Relaxed surfaces of BiLiCsKO3 (P21/m)

Miller indices refer to the conventional cell with roughly a = 7.2 Å, b = 6.2 Å, c = 8.2 Å, beta = 123.5°. A slab's termination, or an adsorbate's site, needn't be the most stable one. Unless it was free, the lattice is the bulk crystal's, which may come from another functional.

A (100) slab (4 Bi, 4 Cs, 4 K, 4 Li and 12 O atoms), relaxed in r2SCAN:
28
Lattice="6.1948 0 0 0 8.1428 0 0 0 26.4429" pbc="T T F"
Cs 4.646 7.745 8.401
O 1.549 8.048 8.495
Bi 1.549 1.916 8.667
K 4.646 4.071 9.177
Li 1.549 6.686 9.741
O 0.017 2.146 10.038
O 3.08 2.146 10.038
O 3.15 6.005 10.459
O 6.142 6.005 10.459
Li 4.646 1.439 10.825
K 1.549 4.033 11.377
Bi 4.646 6.223 11.844
O 4.646 0.115 12.199
Cs 1.549 0.559 12.175
O 1.549 3.284 14.244
Cs 4.646 2.839 14.268
Bi 1.549 5.318 14.599
K 4.646 7.508 15.066
Li 1.549 1.959 15.617
O 0.053 5.536 15.984
O 3.045 5.536 15.984
O 3.115 1.252 16.404
O 6.177 1.252 16.404
Li 4.646 4.855 16.702
K 1.549 7.47 17.266
Bi 4.646 1.482 17.776
O 4.646 3.493 17.948
Cs 1.549 3.796 18.042

A (10-1) slab (4 Bi, 4 Cs, 4 K, 4 Li and 12 O atoms), relaxed in r2SCAN:
28
Lattice="6.1948 0 0 0 7.5722 0 0 0 27.6624" pbc="T T F"
K 1.549 4.43 8.325
Cs 4.646 1.21 8.931
O 1.549 1.736 9.326
O 0.008 6.295 9.251
O 3.089 6.295 9.251
Li 1.549 7.38 9.288
Bi 4.646 5.266 10.092
Bi 1.549 2.49 11.241
Li 4.646 0.424 12.043
O 4.646 6.065 11.992
O 0.03 1.449 12.149
O 3.068 1.449 12.149
Cs 1.549 6.39 12.39
K 4.646 3.436 13.116
K 1.549 1.666 14.547
Cs 4.646 6.284 15.273
O 3.127 3.653 15.513
O 6.165 3.653 15.513
Li 1.549 4.678 15.619
O 1.549 6.609 15.671
Bi 4.646 2.612 16.421
Bi 1.549 7.408 17.57
O 4.646 3.366 18.336
Li 4.646 5.295 18.374
O 3.106 6.379 18.412
O 6.186 6.379 18.412
Cs 1.549 3.892 18.731
K 4.646 0.672 19.337

A (20-1) slab (8 Bi, 8 Cs, 8 K, 8 Li and 24 O atoms), relaxed in r2SCAN:
56
Lattice="6.1948 0 0 0 14.1742 0 0 0 30.8603" pbc="T T F"
Cs 4.646 14.168 8.246
O 1.549 0.537 8.694
Li 1.549 12.978 9.28
Bi 1.549 2.316 9.645
K 1.549 9.97 9.671
O 3.1 12.023 9.69
O 6.192 12.023 9.69
O 0.025 2.011 11.015
O 3.072 2.011 11.015
K 4.646 4.087 11.04
Bi 4.646 11.669 10.971
Li 4.646 0.991 11.319
Cs 4.646 7.789 11.925
O 1.549 8.21 11.906
O 4.646 13.399 12.11
Cs 1.549 13.853 12.273
Li 1.549 6.415 12.652
K 1.549 3.239 12.988
O 3.142 5.453 13.017
O 6.15 5.453 13.017
Bi 1.549 9.82 13.187
Bi 4.646 5.009 14.348
K 4.646 11.57 14.397
O 0.028 9.348 14.488
O 3.069 9.348 14.488
Cs 4.646 0.937 14.947
Li 4.646 8.417 14.908
O 1.549 1.39 15.263
O 4.646 6.647 15.598
Cs 1.549 7.099 15.914
Li 1.549 13.793 15.952
O 3.125 12.862 16.372
O 6.167 12.862 16.372
Bi 1.549 3.027 16.512
K 1.549 10.64 16.464
Bi 4.646 12.39 17.673
O 0.045 2.583 17.844
O 3.053 2.583 17.844
K 4.646 4.797 17.873
Li 4.646 1.621 18.208
Cs 4.646 8.357 18.588
O 1.549 8.811 18.751
Cs 1.549 0.247 18.935
O 4.646 14.001 18.954
Li 1.549 7.045 19.541
K 1.549 3.949 19.82
O 3.123 6.025 19.845
O 6.169 6.025 19.845
Bi 1.549 10.542 19.889
Bi 4.646 5.72 21.215
O 0.002 10.187 21.17
O 3.095 10.187 21.17
K 4.646 12.24 21.189
Li 4.646 9.232 21.58
O 4.646 7.499 22.166
Cs 1.549 8.042 22.614
